Relaxed surfaces of AcScS3 (Pnma)

Miller indices refer to the conventional cell with roughly a = 7.2 Å, b = 9.8 Å, c = 6.7 Å. A slab's termination, or an adsorbate's site, needn't be the most stable one. Unless it was free, the lattice is the bulk crystal's, which may come from another functional.

A (100) slab with CO added as an adsorbate (Ac8COS24Sc8), relaxed in r2SCAN+rVV10 with the first 20 atoms held:
42
Lattice="6.6985 0 0 0 9.7499 0 0 0 29.4731" pbc="T T F"
S 4.441 5.063 6.881
S 4.441 9.562 6.881
S 0.653 7.312 7.545
Ac 3.593 2.437 7.954
S 6.526 2.437 7.995
Sc 6.533 5.04 8.119
Sc 6.533 9.585 8.119
Ac 3.421 7.312 8.555
S 2.023 0.388 9.508
S 2.023 4.487 9.508
S 5.442 5.379 10.321
S 5.442 9.246 10.321
Ac 0.246 2.437 11.025
S 2.675 7.312 11.52
S 3.997 2.437 11.652
Sc 3.311 4.911 11.657
Sc 3.311 9.714 11.657
Ac 6.541 7.312 12.363
S 1.257 0.485 13.088
S 1.257 4.39 13.088
S 4.615 5.355 13.879
S 4.602 9.258 13.882
Ac 3.186 2.448 14.614
Sc 6.653 0.04 15.306
Sc 6.675 4.835 15.324
S 0.641 7.314 15.337
S 6.021 2.439 15.45
Ac 3.593 7.293 15.937
S 2.082 0.511 16.647
S 2.092 4.374 16.664
S 5.36 9.368 17.45
S 5.369 5.246 17.469
Ac 0.088 2.434 18.406
Sc 3.174 0.154 18.841
Sc 3.22 4.719 18.923
S 3.164 7.33 18.948
Ac 0.247 7.316 18.961
S 4.009 2.407 19.419
S 1.081 0.18 20.086
S 1.077 4.695 20.121
C 4.058 5.01 21.162
O 4.296 5.072 22.262

A (100) slab with CO added as an adsorbate (Ac8COS24Sc8), relaxed in r2SCAN+rVV10 with the first 20 atoms held:
42
Lattice="6.6985 0 0 0 9.7499 0 0 0 29.4731" pbc="T T F"
S 4.441 5.063 6.881
S 4.441 9.562 6.881
S 0.653 7.312 7.545
Ac 3.593 2.437 7.954
S 6.526 2.437 7.995
Sc 6.533 5.04 8.119
Sc 6.533 9.585 8.119
Ac 3.421 7.312 8.555
S 2.023 0.388 9.508
S 2.023 4.487 9.508
S 5.442 5.379 10.321
S 5.442 9.246 10.321
Ac 0.246 2.437 11.025
S 2.675 7.312 11.52
S 3.997 2.437 11.652
Sc 3.311 4.911 11.657
Sc 3.311 9.714 11.657
Ac 6.541 7.312 12.363
S 1.257 0.485 13.088
S 1.257 4.39 13.088
S 4.604 5.362 13.887
S 4.603 9.263 13.887
Ac 3.192 2.438 14.611
Sc 6.659 0.035 15.313
Sc 6.661 4.84 15.314
S 0.651 7.312 15.312
S 6.027 2.437 15.451
Ac 3.598 7.311 15.957
S 2.091 0.503 16.657
S 2.091 4.373 16.658
S 5.37 5.255 17.462
S 5.372 9.367 17.462
Ac 0.074 2.44 18.416
Sc 3.189 0.164 18.852
Sc 3.188 4.709 18.86
Ac 0.235 7.308 19.023
S 3.192 7.313 19.001
S 4.008 2.434 19.437
S 1.1 0.2 20.107
S 1.098 4.678 20.103
C 5.861 7.795 21.714
O 5.514 8.094 22.74
